Relaxed crystal structures

CsCoH3 (P63/mmc), relaxed in r2SCAN:
{"group": "P6_3/mmc", "cell": {"a": 6.187, "c": 4.6}, "sites": [["Cs", "2c", "1/3", "2/3", 0.25], ["Co", "2a", 0, 0, 0], ["H", "6h", 0.8855, 0.771, 0.25]]}

CoH (Fm-3m), relaxed in r2SCAN:
{"group": "Fm-3m", "cell": {"a": 3.771}, "sites": [["Co", "4a", 0, 0, 0], ["H", "4b", 0.5, 0.5, 0.5]]}

CoNiH2 (R-3m), relaxed in r2SCAN:
{"group": "R-3m", "cell": {"a": 2.616, "c": 12.994}, "sites": [["Co", "3a", 0, 0, 0], ["Ni", "3b", 0, 0, 0.5], ["H", "6c", 0, 0, 0.2446]]}

KCoH3 (Pm-3m), relaxed in r2SCAN:
{"group": "Pm-3m", "cell": {"a": 3.63}, "sites": [["K", "1a", 0, 0, 0], ["Co", "1b", 0.5, 0.5, 0.5], ["H", "3c", 0, 0.5, 0.5]]}

CsCo2Te2 (Cmmm), relaxed in r2SCAN:
{"group": "Cmmm", "cell": {"a": 5.807, "b": 16.624, "c": 5.785}, "sites": [["Cs", "2a", 0, 0, 0], ["Cs", "2c", 0.5, 0, 0.5], ["Co", "8m", 0.25, 0.25, 0.2269], ["Te", "4i", 0, 0.3523, 0], ["Te", "4j", 0, 0.1577, 0.5]]}

CoNi3H (Pm-3m), relaxed in r2SCAN:
{"group": "Pm-3m", "cell": {"a": 3.554}, "sites": [["Co", "1a", 0, 0, 0], ["Ni", "3c", 0, 0.5, 0.5], ["H", "1b", 0.5, 0.5, 0.5]]}

CoNi7H (F-43m), relaxed in r2SCAN:
{"group": "F-43m", "cell": {"a": 7.021}, "sites": [["Co", "4a", 0, 0, 0], ["Ni", "4b", 0.5, 0.5, 0.5], ["Ni", "24g", 0.9963, 0.25, 0.25], ["H", "4c", 0.25, 0.25, 0.25]]}

Co2Ni7H3 (P-31m), relaxed in r2SCAN:
{"group": "P-31m", "cell": {"a": 4.344, "c": 6.186}, "sites": [["Ni", "1a", 0, 0, 0], ["Co", "2c", "1/3", "2/3", 0], ["Ni", "6k", 0.3342, 0, 0.3233], ["H", "1b", 0, 0, 0.5], ["H", "2d", "1/3", "2/3", 0.5]]}

Co2Ni7H (P-31m), relaxed in r2SCAN:
{"group": "P-31m", "cell": {"a": 4.289, "c": 6.096}, "sites": [["Ni", "1a", 0, 0, 0], ["Co", "2c", "1/3", "2/3", 0], ["Ni", "6k", 0.3398, 0, 0.329], ["H", "1b", 0, 0, 0.5]]}
